Hexagonal LaHfAu2Ga2 from first principles

This crystal was derived from BaHfAu2Ga2 (P-6m2; itself a constructed crystal) by replacing Ba by La.

The geometry is from r2SCAN (our DFT code, 500 eV cutoff) under symmetry constraints. Values from PBEsol (our DFT code) follow a separate relaxation.

Computing times, on virtual CPUs of a shared AMD EPYC server
Method | k-points | One run
r2SCAN (our DFT code) | 9×9×5 | 59 s on 1 CPU
PBEsol (our DFT code) | 9×9×5 | 31 s on 1 CPU
SCAN+rVV10 (VASP) | 9×9×5 | not given
rSCAN (GPAW) | 9×9×5 | not given
HSE06 (our DFT code) | 7×7×4 | 46 s on 4 CPUs
HSE03 (our DFT code) | 7×7×4 | 47 s on 4 CPUs
One run is the wall time to compute the 6-atom cell from scratch, at fixed geometry with those k-points, plus any analysis of its bands, orbitals and charges, which differs between methods.

The plasma energy is the unscreened one, from the bands' slopes on the Fermi surface, which was sampled on a fine grid of its own, and not on the k-mesh. It is not the plasmon's energy, which is shifted by transitions between bands. Among metals that have been measured, Drude fits to optical data mostly come within 10% of such values for simple and noble metals. They are up to about 40% lower for transition metals and their compounds, and lower still for strongly correlated ones. The mean over directions is a root mean square. Spin-orbit coupling can matter with Au and Hf: in tests on metals with 5d elements, it lowered the plasma energy by 5% typically and 17% at most. The resistivity is only the part that phonons cause in a perfect, ordered crystal, by the Boltzmann equation with harmonic phonons and no thermal expansion. In tests, half of 74 compounds measured 1.1 to 2 times r2SCAN's value, or 1.2 to 2.1 times PBEsol's, in part from their defects. A quarter measured more, carbides often several times as much, and a few about a third less than was computed. Spin-orbit coupling is left out, and can matter with Au or Hf: in tests with Ta, W, Re, Ir and Pt, leaving it out put the resistivity 4 to 36% low. The mean over directions is the inverse of the mean conductivity, and is near a polycrystal's value.

Method | Formation energy (eV/atom) | Volume per atom (Å³) | Resistivity from phonons at 300 K (mean over directions), in μΩ cm | Drude plasma energy (mean over directions), in eV
r2SCAN | −0.732 | 20.86 | 56.9 | 3.62
PBEsol | −0.698 | 20.31 | 44.1 | 3.68

It has no band gap in r2SCAN. It has none in HSE06 or HSE03 either.

At 0 K, r2SCAN finds no imaginary vibration in a supercell of 192 atoms.

data_LaHfAu2Ga2
_symmetry_space_group_name_H-M 'P-6m2'
_symmetry_Int_Tables_number 187
_cell_length_a 4.458
_cell_length_b 4.458
_cell_length_c 7.273
_cell_angle_alpha 90
_cell_angle_beta 90
_cell_angle_gamma 120
loop_
_atom_site_label
_atom_site_fract_x
_atom_site_fract_y
_atom_site_fract_z
Ga1 0.6667 0.3333 0.3056
La1 0 0 0
Hf1 0 0 0.5
Au1 0.3333 0.6667 0.2902